Relaxed surfaces of GdHfF7 (P21)

Miller indices refer to the conventional cell with roughly a = 6.1 Å, b = 5.7 Å, c = 8.2 Å, beta = 102.3°. A slab's termination, or an adsorbate's site, needn't be the most stable one. Unless it was free, the lattice is the bulk crystal's, which may come from another functional.

A (001) slab (28 F, 4 Gd and 4 Hf atoms), relaxed in r2SCAN+rVV10:
36
Lattice="5.6748 0 0 0 6.076 0 0 0 31.8167" pbc="T T F"
F 2.738 2.404 7.629
F 4.392 0.957 9.468
Hf 2.884 2.324 9.515
F 1.523 0.818 9.583
F 4.324 3.753 9.585
F 1.538 3.827 9.773
Gd 5.66 5.394 10.473
F 2.955 2.152 11.574
F 3.794 5.622 11.665
F 0.114 3.773 12.123
F 0.94 0.292 12.176
Gd 2.851 0.649 13.347
F 4.271 2.381 13.985
F 1.331 2.169 14.107
Hf 0.081 3.725 14.132
F 1.747 4.844 14.167
F 4.582 5.342 14.183
F 2.861 0.708 15.706
F 0.023 3.64 16.112
F 1.745 5.083 17.635
F 4.584 5.579 17.649
Hf 2.919 0.624 17.685
F 4.172 2.177 17.71
F 1.437 1.97 17.832
Gd 0.014 3.7 18.471
F 3.777 4.055 19.64
F 2.953 0.575 19.695
F 0.118 2.196 20.243
F 0.957 4.802 20.152
Gd 2.823 5.029 21.345
F 4.376 0.52 22.044
F 1.487 0.594 22.232
F 4.361 3.53 22.233
Hf 0.048 2.024 22.302
F 1.555 3.39 22.349
F 5.575 1.943 24.188
